Relaxed structures from a DFT study of the hcp Ru(0001) / 7 S atoms per nm² / hcp Ru(0001) junction

They can include metastable forms and reference structures, such as a clean host or a free molecule. Learned potentials proposed many of the starting structures, and made any amorphous part.

The stack (Ru87S4), relaxed in r2SCAN under constraints:
91
Lattice="8.1127 0 0 -4.0563 7.0258 0 0 0 33" pbc="T T F"
Ru 0 1.561 6.5
Ru 2.704 1.561 6.5
Ru 5.408 1.561 6.5
Ru -1.352 3.903 6.5
Ru 1.352 3.903 6.5
Ru 4.056 3.903 6.5
Ru -2.704 6.245 6.5
Ru 0 6.245 6.5
Ru 2.704 6.245 6.5
Ru 0 0 8.631
Ru 2.704 0 8.631
Ru 5.408 0 8.631
Ru -1.352 2.342 8.631
Ru 1.352 2.342 8.631
Ru 4.056 2.342 8.631
Ru -2.704 4.684 8.631
Ru 0 4.684 8.631
Ru 2.704 4.684 8.631
Ru 0.009 1.562 10.748
Ru 5.399 1.562 10.748
Ru -1.352 3.903 10.744
Ru 1.356 3.896 10.748
Ru 4.052 3.896 10.748
Ru 2.704 6.245 10.74
Ru -2.698 6.252 10.748
Ru -0.006 6.252 10.748
Ru 2.704 1.561 10.774
Ru 0.003 0.002 12.894
Ru 2.704 0.011 12.919
Ru 5.406 0.002 12.894
Ru 1.362 2.337 12.918
Ru 4.047 2.337 12.918
Ru 6.76 2.299 12.873
Ru 0.036 4.705 12.875
Ru 2.704 4.682 12.895
Ru 5.372 4.705 12.874
S -1.354 3.898 14.511
Ru 0.063 1.497 15.046
Ru 5.345 1.497 15.046
Ru 1.442 3.883 15.045
Ru 3.966 3.883 15.045
Ru 2.704 6.248 14.981
Ru -2.731 6.334 15.046
Ru 0.026 6.335 15.046
Ru 2.704 1.563 15.144
S 6.761 1.747 16.894
S 0.522 4.986 16.889
S 4.887 4.985 16.89
Ru 0.048 0.029 17.421
Ru 5.361 0.029 17.421
Ru 2.704 0.109 17.358
Ru 1.448 2.288 17.358
Ru 3.961 2.288 17.358
Ru -1.351 3.912 17.43
Ru 2.704 4.63 17.424
Ru 1.352 0.782 19.565
Ru 4.057 0.783 19.565
Ru 6.761 0.79 19.6
Ru -0.04 3.148 19.65
Ru 2.704 3.125 19.566
Ru 5.449 3.148 19.65
Ru -1.352 5.42 19.648
Ru 1.347 5.464 19.601
Ru 4.062 5.464 19.601
Ru 0.001 0.003 21.707
Ru 2.704 0.012 21.709
Ru 5.407 0.003 21.707
Ru 1.361 2.339 21.71
Ru 4.048 2.339 21.71
Ru 6.761 2.336 21.708
Ru 0.006 4.69 21.707
Ru 2.704 4.684 21.706
Ru 5.402 4.69 21.707
Ru 1.352 0.784 23.831
Ru 4.056 0.784 23.831
Ru 6.761 0.784 23.831
Ru 0 3.126 23.831
Ru 2.704 3.126 23.831
Ru 5.409 3.126 23.831
Ru -1.352 5.468 23.831
Ru 1.352 5.468 23.831
Ru 4.056 5.468 23.831
Ru 0 0.004 25.962
Ru 2.704 0.004 25.962
Ru 5.409 0.004 25.962
Ru -1.352 2.345 25.962
Ru 1.352 2.345 25.962
Ru 4.056 2.345 25.962
Ru -2.704 4.687 25.962
Ru 0 4.687 25.962
Ru 2.704 4.687 25.962

The stack (Ru87S4), relaxed in r2SCAN under constraints:
91
Lattice="8.1127 0 0 -4.0563 7.0258 0 0 0 33" pbc="T T F"
Ru 0 1.561 6.5
Ru 2.704 1.561 6.5
Ru 5.408 1.561 6.5
Ru -1.352 3.903 6.5
Ru 1.352 3.903 6.5
Ru 4.056 3.903 6.5
Ru -2.704 6.245 6.5
Ru 0 6.245 6.5
Ru 2.704 6.245 6.5
Ru 0 0 8.631
Ru 2.704 0 8.631
Ru 5.408 0 8.631
Ru -1.352 2.342 8.631
Ru 1.352 2.342 8.631
Ru 4.056 2.342 8.631
Ru -2.704 4.684 8.631
Ru 0 4.684 8.631
Ru 2.704 4.684 8.631
Ru -1.351 3.905 10.746
Ru 1.356 3.903 10.746
Ru 0.002 6.249 10.746
Ru -0.002 1.555 10.758
Ru 2.7 1.559 10.752
Ru 5.403 1.56 10.767
Ru 4.052 3.899 10.768
Ru -2.71 6.246 10.758
Ru 2.704 6.244 10.751
Ru 5.409 0.002 12.908
Ru 4.057 2.343 12.913
Ru 1.343 2.355 12.894
Ru 6.745 2.357 12.887
Ru 0.018 4.696 12.86
Ru 2.705 4.685 12.909
Ru 5.413 4.664 12.889
Ru -1.347 7.013 12.894
Ru 4.044 7.019 12.901
Ru 2.617 1.511 14.938
Ru -1.341 3.908 14.949
Ru -0.022 1.534 14.978
Ru 1.35 3.898 15.044
Ru -2.739 6.239 14.979
Ru -0.004 6.245 15.044
Ru 2.717 6.251 14.979
Ru 5.387 1.61 15.053
Ru 4.088 3.859 15.053
Ru 3.704 2.14 17.237
S 1.536 2.996 17.243
Ru 0.012 4.693 17.248
Ru 2.765 4.842 17.243
S -0.695 6.858 17.24
Ru 1.518 7.002 17.245
Ru 1.327 0.767 17.255
S 7.178 1.483 17.265
Ru 5.845 3.375 17.253
S 4.872 5.477 17.268
Ru 5.388 1.614 19.446
Ru 4.088 3.86 19.448
Ru -0.014 1.538 19.523
Ru -1.335 3.916 19.548
Ru 1.351 3.903 19.45
Ru -2.733 6.246 19.522
Ru -0.001 6.247 19.451
Ru 2.72 6.254 19.519
Ru 2.63 1.519 19.56
Ru 5.418 0.013 21.596
Ru 8.109 0.001 21.611
Ru 4.064 2.349 21.596
Ru -1.359 2.362 21.617
Ru 1.351 2.361 21.612
Ru -2.693 4.672 21.617
Ru 0.019 4.698 21.635
Ru 2.717 4.69 21.597
Ru -1.338 7.02 21.613
Ru 0.007 1.567 23.729
Ru 2.711 1.567 23.729
Ru 5.415 1.567 23.729
Ru -1.345 3.909 23.729
Ru 1.359 3.909 23.729
Ru 4.063 3.909 23.729
Ru -2.698 6.251 23.729
Ru 0.007 6.251 23.729
Ru 2.711 6.251 23.729
Ru 0.007 0.006 25.86
Ru 2.711 0.006 25.86
Ru 5.415 0.006 25.86
Ru -1.345 2.348 25.86
Ru 1.359 2.348 25.86
Ru 4.063 2.348 25.86
Ru -2.698 4.689 25.86
Ru 0.007 4.689 25.86
Ru 2.711 4.689 25.86

The stack (Ru85S4), relaxed in r2SCAN under constraints:
89
Lattice="8.1127 0 0 -4.0563 7.0258 0 0 0 33" pbc="T T F"
Ru 0 1.561 6.5
Ru 2.704 1.561 6.5
Ru 5.408 1.561 6.5
Ru -1.352 3.903 6.5
Ru 1.352 3.903 6.5
Ru 4.056 3.903 6.5
Ru -2.704 6.245 6.5
Ru 0 6.245 6.5
Ru 2.704 6.245 6.5
Ru 0 0 8.631
Ru 2.704 0 8.631
Ru 5.408 0 8.631
Ru -1.352 2.342 8.631
Ru 1.352 2.342 8.631
Ru 4.056 2.342 8.631
Ru -2.704 4.684 8.631
Ru 0 4.684 8.631
Ru 2.704 4.684 8.631
Ru 0.001 1.569 10.746
Ru 5.407 1.569 10.746
Ru 1.359 3.898 10.746
Ru 4.049 3.898 10.746
Ru -2.705 6.249 10.748
Ru 0.001 6.249 10.748
Ru 2.704 1.564 10.756
Ru -1.352 3.902 10.752
Ru 2.704 6.244 10.77
Ru 0.003 0.005 12.873
Ru 2.704 0.006 12.885
Ru 5.405 0.005 12.873
Ru 1.354 2.339 12.902
Ru 4.054 2.339 12.902
Ru 6.76 2.33 12.918
Ru 0.037 4.693 12.877
Ru 2.704 4.66 12.914
Ru 5.371 4.694 12.877
S -1.352 4.011 14.637
Ru 0.02 1.486 15.041
Ru 5.388 1.486 15.041
Ru 2.704 1.554 15.034
Ru 2.704 6.236 14.969
Ru -2.724 6.275 14.995
Ru 0.019 6.275 14.995
Ru 1.421 3.914 15.086
Ru 3.988 3.914 15.085
Ru 2.704 0.014 17.176
Ru 1.442 2.231 17.184
Ru 3.966 2.231 17.184
S 0.786 4.672 17.246
S 4.623 4.671 17.246
Ru 1.317 6.926 17.19
Ru 4.091 6.925 17.19
S 6.761 1.801 17.258
Ru -0.012 1.506 19.338
Ru 2.704 1.506 19.335
Ru 5.42 1.506 19.338
Ru 1.358 3.857 19.344
Ru 4.05 3.857 19.344
Ru -1.352 3.857 19.415
Ru -2.689 6.158 19.358
Ru -0.016 6.158 19.358
Ru 2.704 6.166 19.373
Ru 1.357 2.256 21.483
Ru 4.051 2.256 21.483
Ru 6.76 2.272 21.458
Ru 0.001 4.602 21.468
Ru 2.704 4.602 21.457
Ru 5.407 4.602 21.468
Ru 1.355 6.947 21.468
Ru 4.053 6.947 21.468
Ru -1.352 6.956 21.46
Ru 0 1.481 23.588
Ru 2.704 1.481 23.588
Ru 5.408 1.481 23.588
Ru -1.352 3.823 23.588
Ru 1.352 3.823 23.588
Ru 4.056 3.823 23.588
Ru -2.704 6.165 23.588
Ru 0 6.165 23.588
Ru 2.704 6.165 23.588
Ru 1.352 2.262 25.719
Ru 4.056 2.262 25.719
Ru 6.76 2.262 25.719
Ru 0 4.604 25.719
Ru 2.704 4.604 25.719
Ru 5.408 4.604 25.719
Ru -1.352 6.946 25.719
Ru 1.352 6.946 25.719
Ru 4.056 6.946 25.719

The stack (Ru88S4), relaxed in r2SCAN under constraints:
92
Lattice="8.1127 0 0 -4.0563 7.0258 0 0 0 33" pbc="T T F"
Ru 0 1.561 6.5
Ru 2.704 1.561 6.5
Ru 5.408 1.561 6.5
Ru -1.352 3.903 6.5
Ru 1.352 3.903 6.5
Ru 4.056 3.903 6.5
Ru -2.704 6.245 6.5
Ru 0 6.245 6.5
Ru 2.704 6.245 6.5
Ru 0 0 8.631
Ru 2.704 0 8.631
Ru 5.408 0 8.631
Ru -1.352 2.342 8.631
Ru 1.352 2.342 8.631
Ru 4.056 2.342 8.631
Ru -2.704 4.684 8.631
Ru 0 4.684 8.631
Ru 2.704 4.684 8.631
Ru 2.704 6.244 10.739
Ru -0.007 1.559 10.762
Ru 2.704 1.56 10.756
Ru 5.416 1.559 10.762
Ru -1.352 3.902 10.76
Ru 1.349 3.909 10.761
Ru 4.059 3.909 10.761
Ru -2.708 6.239 10.762
Ru 0.004 6.239 10.762
Ru 6.76 2.336 12.917
Ru 1.331 2.353 12.851
Ru 4.077 2.353 12.851
Ru 0.004 4.685 12.917
Ru 2.704 4.702 12.904
Ru 5.403 4.685 12.916
Ru -1.352 7.001 12.852
Ru 1.369 7.014 12.905
Ru 4.039 7.014 12.906
Ru 2.704 1.56 14.826
Ru 0.034 1.551 15.031
Ru 5.373 1.551 15.031
Ru -1.353 3.901 14.966
Ru 1.378 3.874 15.032
Ru 4.029 3.874 15.032
Ru 2.704 6.243 15.033
Ru -2.693 6.278 15.032
Ru -0.012 6.278 15.033
S 6.76 1.768 16.871
S 0.496 4.967 16.869
S 4.911 4.968 16.869
S 2.703 1.559 17.024
Ru 0.01 0.001 17.504
Ru 5.398 0.001 17.504
Ru 2.704 4.666 17.502
Ru 0.909 2.591 17.596
Ru 4.498 2.59 17.597
Ru -1.351 6.518 17.606
Ru -1.354 3.905 17.699
Ru 1.341 0.77 19.671
Ru 4.067 0.77 19.671
Ru 2.704 3.131 19.672
Ru 6.76 0.775 19.765
Ru 1.353 5.461 19.762
Ru 4.054 5.461 19.762
Ru -0.048 3.145 19.862
Ru 5.455 3.145 19.862
Ru -1.352 5.406 19.865
Ru 0.02 0.005 21.843
Ru 5.388 0.005 21.843
Ru 2.704 4.654 21.842
Ru 2.704 0.016 21.897
Ru 1.37 2.325 21.894
Ru 4.038 2.325 21.895
Ru 6.76 2.316 21.909
Ru 0.018 4.688 21.909
Ru 5.389 4.688 21.909
Ru 1.352 0.776 24.004
Ru 4.056 0.776 24.004
Ru 6.76 0.776 24.004
Ru 0 3.118 24.004
Ru 2.704 3.118 24.004
Ru 5.408 3.118 24.004
Ru -1.352 5.46 24.004
Ru 1.352 5.46 24.004
Ru 4.056 5.46 24.004
Ru 1.352 2.337 26.135
Ru 4.056 2.337 26.135
Ru 6.76 2.337 26.135
Ru 0 4.679 26.135
Ru 2.704 4.679 26.135
Ru 5.408 4.679 26.135
Ru -1.352 7.021 26.135
Ru 1.352 7.021 26.135
Ru 4.056 7.021 26.135

The stack (Ru90S4), relaxed in r2SCAN under constraints:
94
Lattice="8.1127 0 0 -4.0563 7.0258 0 0 0 33" pbc="T T F"
Ru 0 1.561 6.5
Ru 2.704 1.561 6.5
Ru 5.408 1.561 6.5
Ru -1.352 3.903 6.5
Ru 1.352 3.903 6.5
Ru 4.056 3.903 6.5
Ru -2.704 6.245 6.5
Ru 0 6.245 6.5
Ru 2.704 6.245 6.5
Ru 0 0 8.631
Ru 2.704 0 8.631
Ru 5.408 0 8.631
Ru -1.352 2.342 8.631
Ru 1.352 2.342 8.631
Ru 4.056 2.342 8.631
Ru -2.704 4.684 8.631
Ru 0 4.684 8.631
Ru 2.704 4.684 8.631
Ru 0 1.568 10.739
Ru -1.346 3.899 10.739
Ru 1.345 3.899 10.739
Ru 2.706 1.56 10.758
Ru 5.407 1.56 10.758
Ru 4.056 3.894 10.76
Ru -2.697 6.25 10.76
Ru 0 6.246 10.758
Ru 2.696 6.25 10.76
Ru 0 0.005 12.854
Ru 2.71 0.004 12.908
Ru 5.403 0.004 12.908
Ru 1.362 2.336 12.92
Ru 4.056 2.335 12.908
Ru 6.75 2.336 12.92
Ru -2.701 4.682 12.853
Ru 0 4.696 12.92
Ru 2.7 4.682 12.853
Ru 4.056 3.971 14.949
Ru 0 1.572 14.97
Ru -1.343 3.899 14.968
Ru 1.343 3.899 14.968
Ru -2.764 6.21 14.951
Ru 2.764 6.21 14.951
Ru 2.664 1.584 15.108
Ru 5.449 1.584 15.108
Ru 0 6.2 15.107
S 4.056 2.604 16.719
S 0 3.123 16.719
S -1.579 6.895 16.719
S 1.579 6.895 16.719
Ru 2.664 1.584 18.33
Ru 5.449 1.584 18.33
Ru 0 6.2 18.331
Ru 0 1.572 18.468
Ru -1.343 3.899 18.471
Ru 1.343 3.899 18.47
Ru 4.056 3.971 18.489
Ru -2.764 6.21 18.487
Ru 2.764 6.21 18.487
Ru 2.71 0.004 20.53
Ru 5.403 0.004 20.53
Ru 1.362 2.336 20.518
Ru 4.056 2.335 20.53
Ru 6.751 2.336 20.518
Ru 0 4.696 20.518
Ru 0 0.005 20.585
Ru -2.7 4.682 20.585
Ru 2.701 4.682 20.585
Ru 0 1.568 22.699
Ru 2.706 1.56 22.68
Ru 5.407 1.56 22.68
Ru -1.346 3.899 22.699
Ru 1.345 3.899 22.699
Ru 4.056 3.894 22.678
Ru -2.697 6.25 22.679
Ru 0 6.246 22.68
Ru 2.696 6.25 22.678
Ru 0 0 24.807
Ru 2.704 0 24.807
Ru 5.408 0 24.807
Ru -1.352 2.342 24.807
Ru 1.352 2.342 24.807
Ru 4.056 2.342 24.807
Ru -2.704 4.684 24.807
Ru 0 4.684 24.807
Ru 2.704 4.684 24.807
Ru 0 1.561 26.938
Ru 2.704 1.561 26.938
Ru 5.408 1.561 26.938
Ru -1.352 3.903 26.938
Ru 1.352 3.903 26.938
Ru 4.056 3.903 26.938
Ru -2.704 6.245 26.938
Ru 0 6.245 26.938
Ru 2.704 6.245 26.938

One of the parted halves (Ru41S3), relaxed in r2SCAN with the first 18 atoms held:
44
Lattice="8.1127 0 0 -4.0563 7.0258 0 0 0 33" pbc="T T F"
Ru 0.004 1.557 23.675
Ru 2.708 1.557 23.675
Ru 5.412 1.557 23.675
Ru -1.349 3.899 23.675
Ru 1.356 3.899 23.675
Ru 4.06 3.899 23.675
Ru -2.701 6.241 23.675
Ru 0.004 6.241 23.675
Ru 2.708 6.241 23.675
Ru -1.349 2.338 25.806
Ru 1.356 2.338 25.806
Ru 4.06 2.338 25.806
Ru -2.701 4.68 25.806
Ru 0.004 4.68 25.806
Ru 2.708 4.68 25.806
Ru -4.053 7.022 25.806
Ru -1.349 7.022 25.806
Ru 1.356 7.022 25.806
S 4.722 2.719 15.776
Ru 4.17 0.973 17.316
S 0.671 2.447 17.262
Ru 2.936 3.113 17.317
S -1.597 6.372 17.258
Ru 6.457 2.307 17.375
Ru 5.232 4.428 17.375
Ru -0.091 4.626 17.374
Ru 0.015 1.542 19.378
Ru 2.781 1.599 19.434
Ru -1.382 3.879 19.437
Ru 1.395 3.9 19.417
Ru -2.708 6.259 19.377
Ru 0.025 6.272 19.417
Ru 5.381 1.495 19.482
Ru 3.99 3.902 19.482
Ru 2.718 6.247 19.463
Ru 0.016 0.003 21.505
Ru 2.692 4.69 21.547
Ru 1.356 7.004 21.548
Ru -1.335 2.348 21.56
Ru 1.342 2.328 21.557
Ru 4.054 2.334 21.56
Ru -2.687 4.687 21.56
Ru -0.006 4.675 21.576
Ru -1.363 7.015 21.556

One of the parted halves (Ru36S), relaxed in r2SCAN with the first 18 atoms held:
37
Lattice="8.1127 0 0 -4.0563 7.0258 0 0 0 33" pbc="T T F"
Ru 0.004 1.557 23.675
Ru 2.708 1.557 23.675
Ru 5.412 1.557 23.675
Ru -1.349 3.899 23.675
Ru 1.356 3.899 23.675
Ru 4.06 3.899 23.675
Ru -2.701 6.241 23.675
Ru 0.004 6.241 23.675
Ru 2.708 6.241 23.675
Ru -1.349 2.338 25.806
Ru 1.356 2.338 25.806
Ru 4.06 2.338 25.806
Ru -2.701 4.68 25.806
Ru 0.004 4.68 25.806
Ru 2.708 4.68 25.806
Ru -4.053 7.022 25.806
Ru -1.349 7.022 25.806
Ru 1.356 7.022 25.806
S 0.004 4.684 17.805
Ru -1.409 3.868 19.432
Ru 1.416 3.868 19.433
Ru 0.004 6.312 19.435
Ru 0.004 1.521 19.502
Ru 2.713 1.562 19.496
Ru 5.408 1.562 19.496
Ru 4.061 3.896 19.496
Ru -2.733 6.262 19.501
Ru 2.741 6.262 19.502
Ru 0.004 -0.001 21.545
Ru -1.347 2.345 21.537
Ru 1.355 2.345 21.537
Ru -2.696 4.682 21.538
Ru 2.704 4.683 21.538
Ru -1.346 7.022 21.539
Ru 1.354 7.022 21.539
Ru 4.06 2.341 21.555
Ru 0.004 4.683 21.566

One of the parted halves (Ru41S4), relaxed in r2SCAN with the first 18 atoms held:
45
Lattice="8.1127 0 0 -4.0563 7.0258 0 0 0 33" pbc="T T F"
Ru 0.004 1.557 23.675
Ru 2.708 1.557 23.675
Ru 5.412 1.557 23.675
Ru -1.349 3.899 23.675
Ru 1.356 3.899 23.675
Ru 4.06 3.899 23.675
Ru -2.701 6.241 23.675
Ru 0.004 6.241 23.675
Ru 2.708 6.241 23.675
Ru -1.349 2.338 25.806
Ru 1.356 2.338 25.806
Ru 4.06 2.338 25.806
Ru -2.701 4.68 25.806
Ru 0.004 4.68 25.806
Ru 2.708 4.68 25.806
Ru -4.053 7.022 25.806
Ru -1.349 7.022 25.806
Ru 1.356 7.022 25.806
S 4.258 2.708 16.201
S 1.943 6.172 17.13
Ru 4.282 0.637 17.219
S -1.787 6.49 17.205
Ru 6.451 2.374 17.348
S 0.634 2.536 17.285
Ru 2.672 4.012 17.335
Ru -0.056 4.79 17.323
Ru 5.255 4.514 17.359
Ru 2.703 6.205 19.345
Ru 0.014 1.567 19.385
Ru -1.376 3.906 19.445
Ru -2.703 6.297 19.376
Ru 5.361 1.536 19.454
Ru 2.773 1.564 19.465
Ru 1.311 3.877 19.498
Ru 4.044 3.87 19.502
Ru 0.002 6.279 19.504
Ru 2.692 0.001 21.547
Ru 4.059 2.334 21.55
Ru 1.375 7.009 21.543
Ru 4.045 7.023 21.504
Ru -1.344 2.336 21.564
Ru 1.339 2.323 21.551
Ru -2.696 4.684 21.563
Ru -0.016 4.681 21.593
Ru 2.693 4.682 21.56

One of the parted halves (Ru50S3), relaxed in r2SCAN with the first 18 atoms held:
53
Lattice="8.1127 0 0 -4.0563 7.0258 0 0 0 33" pbc="T T F"
Ru 0 1.561 6.5
Ru 2.704 1.561 6.5
Ru 5.408 1.561 6.5
Ru -1.352 3.903 6.5
Ru 1.352 3.903 6.5
Ru 4.056 3.903 6.5
Ru -2.704 6.245 6.5
Ru 0 6.245 6.5
Ru 2.704 6.245 6.5
Ru 0 0 8.631
Ru 2.704 0 8.631
Ru 5.408 0 8.631
Ru -1.352 2.342 8.631
Ru 1.352 2.342 8.631
Ru 4.056 2.342 8.631
Ru -2.704 4.684 8.631
Ru 0 4.684 8.631
Ru 2.704 4.684 8.631
Ru 0.006 1.555 10.746
Ru -1.353 3.903 10.745
Ru -2.705 6.254 10.745
Ru 2.713 6.251 10.73
Ru 2.705 1.564 10.782
Ru 5.419 1.559 10.764
Ru 1.356 3.901 10.756
Ru 4.061 3.914 10.764
Ru 0 6.251 10.757
Ru 0.012 0.006 12.942
Ru -1.33 2.349 12.885
Ru 1.336 2.34 12.899
Ru 4.059 2.345 12.894
Ru -2.686 4.702 12.884
Ru -0.007 4.68 12.875
Ru 2.695 4.706 12.9
Ru -1.358 7.015 12.897
Ru 1.362 7.005 12.904
Ru 5.374 1.499 14.958
Ru 2.777 1.609 15.011
Ru -1.377 3.881 14.989
Ru 1.408 3.906 15.012
Ru 3.99 3.909 14.957
Ru 0.029 6.276 15.032
Ru 2.719 6.251 14.989
Ru 0.016 1.539 15.064
Ru -2.71 6.261 15.056
Ru 4.173 1.004 17.136
Ru 6.46 2.307 17.058
Ru 2.938 3.136 17.129
Ru 5.246 4.435 17.059
Ru -0.068 4.582 17.057
S -1.538 6.359 17.145
S 0.676 2.401 17.195
S 4.739 2.744 18.669

One of the parted halves (Ru36S), relaxed in r2SCAN with the first 18 atoms held:
37
Lattice="8.1127 0 0 -4.0563 7.0258 0 0 0 33" pbc="T T F"
Ru 0.004 1.557 23.675
Ru 2.708 1.557 23.675
Ru 5.412 1.557 23.675
Ru -1.349 3.899 23.675
Ru 1.356 3.899 23.675
Ru 4.06 3.899 23.675
Ru -2.701 6.241 23.675
Ru 0.004 6.241 23.675
Ru 2.708 6.241 23.675
Ru -1.349 2.338 25.806
Ru 1.356 2.338 25.806
Ru 4.06 2.338 25.806
Ru -2.701 4.68 25.806
Ru 0.004 4.68 25.806
Ru 2.708 4.68 25.806
Ru -4.053 7.022 25.806
Ru -1.349 7.022 25.806
Ru 1.356 7.022 25.806
S 2.708 0.001 17.804
Ru 2.708 1.63 19.434
Ru -2.761 6.21 19.431
Ru 0.064 6.21 19.431
Ru -0.03 1.579 19.502
Ru 5.445 1.579 19.502
Ru -1.349 3.864 19.502
Ru 1.36 3.905 19.496
Ru 4.055 3.905 19.496
Ru 2.708 6.239 19.496
Ru -1.349 2.342 21.545
Ru 1.358 2.338 21.539
Ru 4.057 2.338 21.539
Ru -2.699 4.688 21.537
Ru 0.002 4.688 21.537
Ru -4.048 7.025 21.538
Ru 1.351 7.025 21.538
Ru 2.708 0 21.566
Ru 2.708 4.683 21.555

One of the parted halves (Ru45S), relaxed in r2SCAN with the first 18 atoms held:
46
Lattice="8.1127 0 0 -4.0563 7.0258 0 0 0 33" pbc="T T F"
Ru 0 1.561 6.5
Ru 2.704 1.561 6.5
Ru 5.408 1.561 6.5
Ru -1.352 3.903 6.5
Ru 1.352 3.903 6.5
Ru 4.056 3.903 6.5
Ru -2.704 6.245 6.5
Ru 0 6.245 6.5
Ru 2.704 6.245 6.5
Ru 0 0 8.631
Ru 2.704 0 8.631
Ru 5.408 0 8.631
Ru -1.352 2.342 8.631
Ru 1.352 2.342 8.631
Ru 4.056 2.342 8.631
Ru -2.704 4.684 8.631
Ru 0 4.684 8.631
Ru 2.704 4.684 8.631
Ru -1.354 3.902 10.744
Ru 4.058 3.902 10.744
Ru -2.704 6.241 10.744
Ru 0 1.559 10.762
Ru 2.703 1.559 10.762
Ru 5.408 1.562 10.771
Ru 1.352 3.9 10.762
Ru -0.002 6.243 10.772
Ru 2.706 6.243 10.772
Ru 0.002 0.003 12.913
Ru 2.701 0.003 12.913
Ru -1.348 2.342 12.913
Ru 1.352 2.342 12.881
Ru 4.051 2.342 12.913
Ru 0.001 4.679 12.909
Ru 2.702 4.679 12.91
Ru 5.408 4.683 12.906
Ru 1.352 7.024 12.9
Ru -1.389 3.923 14.949
Ru 4.092 3.923 14.949
Ru -2.705 6.203 14.948
Ru -0.072 1.519 15.019
Ru 2.775 1.519 15.019
Ru 5.408 1.557 14.96
Ru 1.351 3.985 15.016
Ru -0.001 6.244 14.959
Ru 2.704 6.244 14.959
S 1.351 2.346 16.627

One of the parted halves (Ru41S3), relaxed in r2SCAN with the first 18 atoms held:
44
Lattice="8.1127 0 0 -4.0563 7.0258 0 0 0 33" pbc="T T F"
Ru 0.004 1.557 23.675
Ru 2.708 1.557 23.675
Ru 5.412 1.557 23.675
Ru -1.349 3.899 23.675
Ru 1.356 3.899 23.675
Ru 4.06 3.899 23.675
Ru -2.701 6.241 23.675
Ru 0.004 6.241 23.675
Ru 2.708 6.241 23.675
Ru -1.349 2.338 25.806
Ru 1.356 2.338 25.806
Ru 4.06 2.338 25.806
Ru -2.701 4.68 25.806
Ru 0.004 4.68 25.806
Ru 2.708 4.68 25.806
Ru -4.053 7.022 25.806
Ru -1.349 7.022 25.806
Ru 1.356 7.022 25.806
S 3.875 2.859 16.449
S -1.729 6.399 17.122
S 2.285 6.794 17.117
Ru 4.27 0.729 17.243
Ru 5.376 4.361 17.318
Ru 2.535 4.488 17.35
Ru -0.04 4.769 17.432
Ru 6.678 2.164 17.484
Ru -2.689 6.274 19.316
Ru 0.047 1.561 19.443
Ru -1.365 3.874 19.425
Ru 1.349 3.863 19.443
Ru 2.72 6.285 19.38
Ru 5.328 1.535 19.488
Ru 2.731 1.555 19.481
Ru 4.032 3.9 19.458
Ru 0.001 6.301 19.474
Ru 5.411 4.676 21.542
Ru -4.05 7.019 21.518
Ru -1.369 7.016 21.54
Ru 1.365 7.012 21.536
Ru -1.331 2.336 21.571
Ru 1.345 2.335 21.567
Ru 4.053 2.343 21.553
Ru -0.003 4.673 21.57
Ru 2.692 4.679 21.57

One of the parted halves (Ru41S4), relaxed in r2SCAN with the first 18 atoms held:
45
Lattice="8.1127 0 0 -4.0563 7.0258 0 0 0 33" pbc="T T F"
Ru 0.004 1.557 23.675
Ru 2.708 1.557 23.675
Ru 5.412 1.557 23.675
Ru -1.349 3.899 23.675
Ru 1.356 3.899 23.675
Ru 4.06 3.899 23.675
Ru -2.701 6.241 23.675
Ru 0.004 6.241 23.675
Ru 2.708 6.241 23.675
Ru -1.349 2.338 25.806
Ru 1.356 2.338 25.806
Ru 4.06 2.338 25.806
Ru -2.701 4.68 25.806
Ru 0.004 4.68 25.806
Ru 2.708 4.68 25.806
Ru -4.053 7.022 25.806
Ru -1.349 7.022 25.806
Ru 1.356 7.022 25.806
S 4.033 0.91 15.614
S 0.399 0.844 17.19
S -1.776 4.645 17.194
Ru 2.671 0.026 17.278
Ru 5.346 0.071 17.328
Ru 6.693 2.342 17.331
S 2 4.88 17.339
Ru 4.251 5.566 17.273
Ru 4.031 2.334 17.437
Ru 0.035 1.574 19.374
Ru 5.43 1.568 19.424
Ru -1.335 3.942 19.384
Ru 1.384 3.921 19.416
Ru -0.024 6.23 19.449
Ru 2.753 6.206 19.448
Ru 2.675 1.558 19.452
Ru 4.069 3.97 19.466
Ru -2.73 6.23 19.543
Ru -0.004 0.017 21.544
Ru 5.404 0.007 21.541
Ru 1.344 2.34 21.537
Ru 4.063 2.335 21.541
Ru 0.005 4.674 21.529
Ru 2.695 4.671 21.54
Ru 2.723 0.003 21.579
Ru 6.759 2.338 21.578
Ru -2.691 4.673 21.556
